Relaxed structures: R-3c Zr3O(0001) on P4/nmm ThOTe(001)

3 cells of Zr3O(0001) on 5 of ThOTe(001), with [1-210] along [110]; the film is strained by +3.5% and −0.4% in the plane and −0.9% along its normal. The learned potential PET-MAD placed the film on the substrate, for up to three pairs of terminations. DFT then relaxed up to 6 Å on each side of the interface, with the rest of the substrate held and the rest of the film rigid, and the same atoms of each slab alone.

The interface (45 O, 30 Te, 30 Th and 45 Zr atoms), relaxed in r2SCAN+rVV10:
150
Lattice="4.1307 4.1307 0 -12.3922 8.2614 0 0 0 48" pbc="T T F"
Te -2.068 4.131 6.941
Te 2.063 4.131 6.941
Te -10.329 8.262 6.941
Te -6.199 8.262 6.941
Te -2.068 8.262 6.941
Th -0.004 2.065 8.492
Th -8.265 6.196 8.492
Th -4.134 6.196 8.492
Th -0.004 6.196 8.492
Th -8.265 10.326 8.492
O -2.066 2.066 9.734
O 2.065 2.066 9.734
O -4.131 4.13 9.733
O 0 4.13 9.733
O 4.131 4.13 9.733
O -6.197 6.196 9.734
O -2.066 6.196 9.734
O -8.261 8.261 9.733
O -4.131 8.261 9.733
O -6.196 10.327 9.734
Th -2.068 4.132 11.001
Th 2.063 4.132 11.001
Th -10.329 8.262 11.001
Th -6.199 8.262 11.001
Th -2.068 8.262 11.001
Te 0 2.065 12.469
Te -8.261 6.196 12.469
Te -4.131 6.196 12.469
Te 0 6.196 12.469
Te -8.261 10.327 12.469
Te -6.196 4.131 14.597
Te -2.065 4.131 14.597
Te 2.065 4.131 14.597
Te -10.327 8.261 14.597
Te -6.196 8.261 14.597
Th 0 2.065 16.086
Th -8.261 6.196 16.086
Th -4.131 6.196 16.086
Th 0 6.196 16.086
Th -8.261 10.327 16.086
O 0 0 17.366
O -2.065 2.065 17.366
O 2.065 2.065 17.366
O -4.131 4.131 17.366
O 0 4.131 17.366
O -6.196 6.196 17.366
O -2.065 6.196 17.366
O -8.261 8.261 17.366
O -4.131 8.261 17.366
O -6.196 10.327 17.366
Th -6.196 4.131 18.647
Th -2.065 4.131 18.647
Th 2.065 4.131 18.647
Th -10.327 8.261 18.647
Th -6.196 8.261 18.647
Te 0 2.065 20.136
Te -8.261 6.196 20.136
Te -4.131 6.196 20.136
Te 0 6.196 20.136
Te -8.261 10.327 20.136
Te -6.196 4.131 22.264
Te -2.065 4.131 22.264
Te 2.065 4.131 22.264
Te -10.327 8.261 22.264
Te -6.196 8.261 22.264
Th -0.001 2.064 23.694
Th -8.26 6.193 23.695
Th -4.124 6.197 23.701
Th 0.004 6.193 23.695
Th -8.26 10.326 23.698
O -2.032 2.062 25.019
O 2.048 2.061 25.023
O -4.124 4.105 25.024
O 0.007 4.155 25.021
O -6.182 6.198 25.024
O -2.073 6.196 25.027
O -8.26 8.258 25.021
O -4.127 8.28 25.034
O -6.187 10.326 25.047
O -8.257 12.376 25.033
Th -6.173 4.124 26.264
Th -2.055 4.117 26.271
Th 2.06 4.127 26.27
Th -10.325 8.27 26.263
Th -6.196 8.25 26.268
Te 0.004 2.116 27.808
Te -4.127 6.144 27.768
Te -8.195 6.22 27.787
Te 0.039 6.182 27.809
Te -8.33 10.286 27.771
Zr -1.673 1.387 30.041
Zr 1.932 2.318 29.984
Zr -3.71 3.892 29.99
Zr -0.522 4.399 30.015
Zr -6.069 6.021 29.976
Zr -8.309 8.254 29.991
Zr -2.633 6.977 30.069
Zr -5.156 9.133 30.145
Zr -7.287 11.61 30.086
O 3.181 3.744 31.247
O -2.285 5.13 31.27
O -7.827 6.485 31.301
Zr 0.368 1.028 32.477
Zr -0.878 6.479 32.515
Zr -6.496 7.858 32.538
Zr -3.122 8.84 32.539
Zr -8.642 10.219 32.532
Zr -1.817 3.359 32.567
Zr 1.388 4.087 32.577
Zr -4.115 5.56 32.564
Zr -9.605 6.909 32.583
O -0.015 2.794 33.819
O -5.496 4.172 33.802
O -6.882 9.687 33.814
Zr -1.382 1.45 35.08
Zr 1.781 2.27 35.095
Zr -3.727 3.647 35.095
Zr -0.421 4.615 35.118
Zr -5.929 5.992 35.118
Zr -2.759 6.957 35.08
Zr -8.266 8.334 35.08
Zr -5.104 9.154 35.095
Zr -7.306 11.5 35.118
O 0.933 6.011 36.382
O -4.575 7.388 36.382
O -10.083 8.765 36.382
Zr -1.855 3.266 37.63
Zr -3.232 8.774 37.63
Zr -8.74 10.151 37.63
Zr 0.494 0.909 37.673
Zr 1.475 4.242 37.663
Zr -4.032 5.619 37.663
Zr -0.883 6.417 37.673
Zr -9.54 6.996 37.663
Zr -6.39 7.793 37.673
O 3.244 3.708 38.888
O -2.263 5.085 38.888
O -7.771 6.462 38.888
Zr 1.803 2.343 40.116
Zr -3.704 3.72 40.116
Zr -0.466 4.504 40.132
Zr -5.974 5.881 40.132
Zr -5.081 9.228 40.116
Zr -7.351 11.389 40.132
Zr -1.268 1.449 40.18
Zr -2.645 6.957 40.18
Zr -8.152 8.334 40.18
O 0.042 2.76 41.136
O -5.465 4.137 41.136
O -6.842 9.644 41.136

The strained slab of R-3c Zr3O(0001) alone (15 O and 45 Zr atoms), relaxed in r2SCAN+rVV10:
60
Lattice="4.1307 4.1307 0 -12.3922 8.2614 0 0 0 25.6" pbc="T T F"
Zr -1.407 1.388 7.274
Zr 1.894 2.348 7.289
Zr -3.614 3.725 7.289
Zr -0.439 4.615 7.251
Zr -5.947 5.992 7.251
Zr -2.784 6.896 7.274
Zr -8.292 8.273 7.274
Zr -4.99 9.233 7.289
Zr -7.324 11.5 7.251
O 3.248 3.731 8.505
O -2.259 5.108 8.505
O -7.767 6.485 8.505
Zr 0.477 0.99 9.694
Zr -1.705 3.325 9.734
Zr -0.9 6.498 9.694
Zr -6.408 7.875 9.694
Zr -3.082 8.833 9.734
Zr -8.589 10.21 9.734
Zr 1.436 4.133 9.765
Zr -4.071 5.51 9.765
Zr -9.579 6.887 9.765
O 0.054 2.784 11.024
O -5.453 4.161 11.024
O -6.83 9.669 11.024
Zr -1.334 1.437 12.301
Zr 1.829 2.257 12.317
Zr -3.678 3.634 12.317
Zr -0.373 4.602 12.339
Zr -5.88 5.979 12.339
Zr -2.71 6.944 12.301
Zr -8.218 8.321 12.301
Zr -5.055 9.141 12.317
Zr -7.257 11.487 12.339
O 0.981 5.998 13.603
O -4.527 7.375 13.603
O -10.034 8.752 13.603
Zr 0.542 0.896 14.894
Zr -1.807 3.253 14.852
Zr 1.523 4.229 14.885
Zr -3.984 5.606 14.885
Zr -0.835 6.403 14.894
Zr -9.492 6.983 14.885
Zr -6.342 7.78 14.894
Zr -3.184 8.761 14.852
Zr -8.691 10.138 14.852
O 3.292 3.695 16.109
O -2.215 5.072 16.109
O -7.723 6.449 16.109
Zr 1.851 2.33 17.337
Zr -3.656 3.707 17.337
Zr -5.033 9.215 17.337
Zr -1.22 1.436 17.401
Zr -0.418 4.491 17.353
Zr -5.926 5.868 17.353
Zr -2.597 6.944 17.401
Zr -8.104 8.321 17.401
Zr -7.303 11.376 17.353
O 0.09 2.747 18.358
O -5.417 4.123 18.358
O -6.794 9.631 18.358

The interface (45 O, 30 Te, 30 Th and 45 Zr atoms), relaxed in r2SCAN+rVV10:
150
Lattice="4.1307 4.1307 0 -12.3922 8.2614 0 0 0 48" pbc="T T F"
Te -2.068 4.131 7.22
Te 2.063 4.131 7.22
Te -10.329 8.262 7.22
Te -6.199 8.262 7.22
Te -2.068 8.262 7.22
Th -0.004 2.065 8.771
Th -8.265 6.196 8.771
Th -4.134 6.196 8.771
Th -0.004 6.196 8.771
Th -8.265 10.326 8.771
O -2.066 2.066 10.013
O 2.065 2.066 10.013
O -4.131 4.13 10.012
O 0 4.13 10.012
O 4.131 4.13 10.012
O -6.197 6.196 10.013
O -2.066 6.196 10.013
O -8.261 8.261 10.012
O -4.131 8.261 10.012
O -6.196 10.327 10.013
Th -2.068 4.132 11.28
Th 2.063 4.132 11.28
Th -10.329 8.262 11.28
Th -6.199 8.262 11.28
Th -2.068 8.262 11.28
Te 0 2.065 12.748
Te -8.261 6.196 12.748
Te -4.131 6.196 12.748
Te 0 6.196 12.748
Te -8.261 10.327 12.748
Te -6.196 4.131 14.876
Te -2.065 4.131 14.876
Te 2.065 4.131 14.876
Te -10.327 8.261 14.876
Te -6.196 8.261 14.876
Th 0 2.065 16.365
Th -8.261 6.196 16.365
Th -4.131 6.196 16.365
Th 0 6.196 16.365
Th -8.261 10.327 16.365
O 0 0 17.645
O -2.065 2.065 17.645
O 2.065 2.065 17.645
O -4.131 4.131 17.645
O 0 4.131 17.645
O -6.196 6.196 17.645
O -2.065 6.196 17.645
O -8.261 8.261 17.645
O -4.131 8.261 17.645
O -6.196 10.327 17.645
Th -6.196 4.131 18.926
Th -2.065 4.131 18.926
Th 2.065 4.131 18.926
Th -10.327 8.261 18.926
Th -6.196 8.261 18.926
Te 0 2.065 20.414
Te -8.261 6.196 20.414
Te -4.131 6.196 20.414
Te 0 6.196 20.414
Te -8.261 10.327 20.414
Te -6.196 4.131 22.542
Te -2.065 4.131 22.542
Te 2.065 4.131 22.542
Te -10.327 8.261 22.542
Te -6.196 8.261 22.542
Th -8.318 6.246 23.94
Th -4.168 6.169 23.916
Th 0.013 6.169 23.923
Th 0.048 2.058 24.036
Th -8.245 10.371 24.065
O -4.125 4.024 25.153
O -2.081 6.129 25.197
O -6.307 6.23 25.164
O -4.224 8.303 25.22
O 0.033 0.083 25.431
O -2.029 2.056 25.394
O 2.112 2.121 25.417
O 0.048 4.139 25.374
O -8.286 8.316 25.397
O -6.195 10.396 25.385
Th -2.142 8.24 26.276
Th -2.092 4.139 26.524
Th -6.199 8.26 26.541
Th 2.089 4.19 26.602
Th -10.222 8.317 26.774
Te -4.267 6.029 27.68
Te -0.385 6.424 28.126
Te -8.077 6.057 28.156
Te -8.159 10.42 28.16
Te 0.128 2.275 28.292
O -9.836 8.351 29.445
O 1.585 5.619 29.795
O -3.879 7.318 29.919
Zr -5.354 5.972 30.54
Zr -7.884 7.973 30.536
Zr 0.102 4.385 30.572
Zr -10.04 10.178 30.64
Zr -6.842 11.22 30.64
Zr -3.095 3.337 30.71
Zr -2.198 6.556 30.725
Zr -0.92 1.002 30.828
Zr -4.546 8.936 30.852
O -1.704 4.764 31.938
O -7.219 6.237 31.878
O -8.663 11.596 31.963
Zr -6.641 4.428 33.149
Zr -1.187 2.998 33.176
Zr -3.526 5.215 33.216
Zr -0.331 6.131 33.193
Zr -9.042 6.633 33.247
Zr -5.915 7.556 33.171
Zr -11.388 8.863 33.205
Zr -8.069 9.864 33.199
Zr 1.936 3.737 33.251
O 0.559 2.436 34.49
O -4.917 3.842 34.469
O -6.293 9.357 34.488
Zr -0.805 1.115 35.748
Zr -2.182 6.622 35.748
Zr -7.689 7.999 35.748
Zr -3.15 3.312 35.763
Zr 0.156 4.28 35.786
Zr -5.352 5.657 35.786
Zr -4.527 8.819 35.763
Zr -10.034 10.196 35.763
Zr -6.729 11.165 35.786
O 1.512 5.673 37.059
O -3.996 7.05 37.059
O -9.503 8.427 37.059
Zr -1.275 2.928 38.308
Zr 2.059 3.896 38.324
Zr -3.449 5.273 38.324
Zr -8.957 6.65 38.324
Zr -2.651 8.436 38.308
Zr -8.159 9.813 38.308
Zr -0.302 6.073 38.361
Zr -5.81 7.45 38.361
Zr -11.318 8.827 38.361
O -1.679 4.739 39.56
O -7.187 6.115 39.56
O -8.564 11.623 39.56
Zr -0.809 1.033 40.847
Zr -3.045 3.372 40.809
Zr 0.116 4.237 40.837
Zr -5.392 5.614 40.837
Zr -2.186 6.54 40.847
Zr -7.694 7.917 40.847
Zr -4.422 8.88 40.809
Zr -9.93 10.256 40.809
Zr -6.769 11.121 40.837

The strained slab of R-3c Zr3O(0001) alone (15 O and 45 Zr atoms), relaxed in r2SCAN+rVV10:
60
Lattice="4.1307 4.1307 0 -12.3922 8.2614 0 0 0 25.6" pbc="T T F"
O 1.349 5.808 7.223
O -4.159 7.185 7.223
O -9.666 8.562 7.223
Zr -1.037 1.146 8.217
Zr -3.189 3.449 8.24
Zr 0.035 4.515 8.161
Zr -5.473 5.892 8.161
Zr -2.414 6.654 8.217
Zr -7.922 8.031 8.217
Zr -4.566 8.957 8.241
Zr -10.074 10.334 8.241
Zr -6.85 11.399 8.161
O -1.833 4.882 9.472
O -7.341 6.259 9.472
O -8.718 11.766 9.472
Zr -1.296 3.095 10.688
Zr 1.858 3.924 10.74
Zr -3.65 5.301 10.74
Zr -0.474 6.253 10.687
Zr -9.158 6.678 10.741
Zr -5.982 7.63 10.687
Zr -2.673 8.603 10.688
Zr -11.489 9.006 10.687
Zr -8.18 9.98 10.688
O 0.469 2.559 11.992
O -5.039 3.937 11.992
O -6.416 9.444 11.992
Zr -0.918 1.212 13.261
Zr -3.263 3.409 13.276
Zr 0.042 4.377 13.298
Zr -5.465 5.754 13.298
Zr -2.295 6.719 13.261
Zr -7.803 8.096 13.261
Zr -4.64 8.916 13.276
Zr -10.148 10.293 13.276
Zr -6.842 11.262 13.298
O 1.399 5.77 14.572
O -4.109 7.147 14.572
O -9.617 8.524 14.572
Zr -1.388 3.025 15.82
Zr 1.945 3.993 15.837
Zr -3.562 5.37 15.837
Zr -9.07 6.747 15.837
Zr -2.765 8.533 15.82
Zr -8.273 9.91 15.82
Zr -0.416 6.17 15.874
Zr -5.924 7.547 15.874
Zr -11.431 8.924 15.874
O -1.792 4.835 17.073
O -7.3 6.212 17.073
O -8.677 11.72 17.073
Zr -3.158 3.469 18.322
Zr 0.002 4.334 18.35
Zr -5.505 5.711 18.35
Zr -4.535 8.976 18.322
Zr -10.043 10.353 18.322
Zr -6.882 11.218 18.35
Zr -0.923 1.13 18.36
Zr -2.299 6.638 18.36
Zr -7.807 8.014 18.36
